Relaxed crystal structures

Cs2TeCl6 (Fm-3m), relaxed in PBE:
{"group": "Fm-3m", "cell": {"a": 10.854}, "sites": [["Cs", "8c", 0.25, 0.25, 0.25], ["Te", "4a", 0, 0, 0], ["Cl", "24e", 0.2371, 0, 0]]}

Cs2TeI6 (Fm-3m), relaxed in PBE:
{"group": "Fm-3m", "cell": {"a": 12.093}, "sites": [["Cs", "8c", 0.25, 0.25, 0.25], ["Te", "4a", 0, 0, 0], ["I", "24e", 0.246, 0, 0]]}

Cs2Cd3Te4 (Ibam), relaxed in PBE:
{"group": "Ibam", "cell": {"a": 6.9, "b": 13.423, "c": 15.808}, "sites": [["Cs", "8j", 0.2317, 0.377, 0], ["Cd", "4a", 0, 0, 0.25], ["Cd", "8g", 0, 0.2733, 0.25], ["Te", "16k", 0.2226, 0.1319, 0.1432]]}

CsTaTeO6 (Imma), relaxed in PBE:
{"group": "Imma", "cell": {"a": 7.432, "b": 7.337, "c": 10.44}, "sites": [["Cs", "4e", 0, 0.25, 0.6204], ["Te", "4a", 0, 0, 0], ["Ta", "4c", 0.25, 0.25, 0.25], ["O", "4e", 0, 0.25, 0.9276], ["O", "4e", 0, 0.25, 0.3114], ["O", "16j", 0.1872, 0.0568, 0.1222]]}

CsInTe2 (I4/mcm), relaxed in PBE:
{"group": "I4/mcm", "cell": {"a": 9.362, "c": 7.647}, "sites": [["Cs", "4a", 0, 0, 0.25], ["In", "4b", 0, 0.5, 0.25], ["Te", "8h", 0.1612, 0.6612, 0]]}

Cs2HfTe3 (Cmcm), relaxed in PBE:
{"group": "Cmcm", "cell": {"a": 14.185, "b": 10.224, "c": 7.713}, "sites": [["Cs", "8g", 0.1543, 0.166, 0.25], ["Hf", "4c", 0, 0.5807, 0.25], ["Te", "4c", 0, 0.8446, 0.25], ["Te", "8e", 0.3618, 0, 0]]}

K2HfTe3 (Cmc21), relaxed in PBE:
{"group": "Cmc2_1", "cell": {"a": 13.937, "b": 9.178, "c": 7.726}, "sites": [["K", "8b", 0.1572, 0.6644, 0.235], ["Hf", "4a", 0, 0.0868, 0.291], ["Te", "4a", 0, 0.374, 0.3589], ["Te", "8b", 0.1403, 0.0306, 0.0216]]}

CsSbTeO6 (Imma), relaxed in PBE:
{"group": "Imma", "cell": {"a": 7.302, "b": 7.367, "c": 10.392}, "sites": [["Cs", "4e", 0, 0.25, 0.6239], ["Te", "4a", 0, 0, 0], ["Sb", "4c", 0.25, 0.25, 0.25], ["O", "4e", 0, 0.25, 0.9297], ["O", "4e", 0, 0.25, 0.3242], ["O", "16j", 0.194, 0.0496, 0.1228]]}

Cs3TaTe4 (I-43m), relaxed in PBE:
{"group": "I-43m", "cell": {"a": 9.328}, "sites": [["Cs", "6b", 0, 0.5, 0.5], ["Ta", "2a", 0, 0, 0], ["Te", "8c", 0.1632, 0.1632, 0.1632]]}

Cs2SiTe3 (C2/m), relaxed in PBE:
{"group": "C2/m", "cell": {"a": 13.692, "b": 8.238, "c": 12.022, "beta": 118.16}, "sites": [["Cs", "4i", 0.176, 0.5, 0.1013], ["Cs", "4i", 0.1899, 0.5, 0.5734], ["Si", "4i", 0.01, 0, 0.153], ["Te", "4i", 0.1571, 0, 0.0729], ["Te", "8j", 0.018, 0.2611, 0.2592]]}

Cs2SiTe3 (C2/m), relaxed in PBE:
{"group": "I2/m", "cell": {"a": 13.028, "b": 7.961, "c": 11.35, "beta": 101.09}, "sites": [["Cs", "4i", 0.1925, 0, 0.3679], ["Cs", "4i", 0.5887, 0, 0.2165], ["Si", "4i", 0.1146, 0, 0.9373], ["Te", "4i", 0.2917, 0, 0.0673], ["Te", "4i", 0.8909, 0, 0.2824], ["Te", "4g", 0, 0.2397, 0]]}

Cs2ZrTe3 (C2/m), relaxed in PBE:
{"group": "I2/m", "cell": {"a": 13.581, "b": 8.151, "c": 11.395, "beta": 100.33}, "sites": [["Cs", "4i", 0.1762, 0, 0.3662], ["Cs", "4i", 0.587, 0, 0.217], ["Zr", "4i", 0.1187, 0, 0.9397], ["Te", "4i", 0.3032, 0, 0.0778], ["Te", "4i", 0.8789, 0, 0.2968], ["Te", "4g", 0, 0.2591, 0]]}

Cs3TaTe4 (P-421c), relaxed in PBE:
{"group": "P-42_1c", "cell": {"a": 9.228, "c": 9.579}, "sites": [["Cs", "2a", 0, 0, 0], ["Cs", "4d", 0, 0.5, 0.0933], ["Ta", "2b", 0, 0, 0.5], ["Te", "8e", 0.1345, 0.1915, 0.3429]]}

Cs3TaTe4 (R3c), relaxed in PBE:
{"group": "R3c", "cell": {"a": 13.694, "c": 14.844}, "sites": [["Cs", "18b", 0.6537, 0.8813, 0.3333], ["Ta", "6a", 0, 0, -0.0143], ["Te", "6a", 0, 0, 0.1617], ["Te", "18b", 0.2078, 0.1359, 0.929]]}
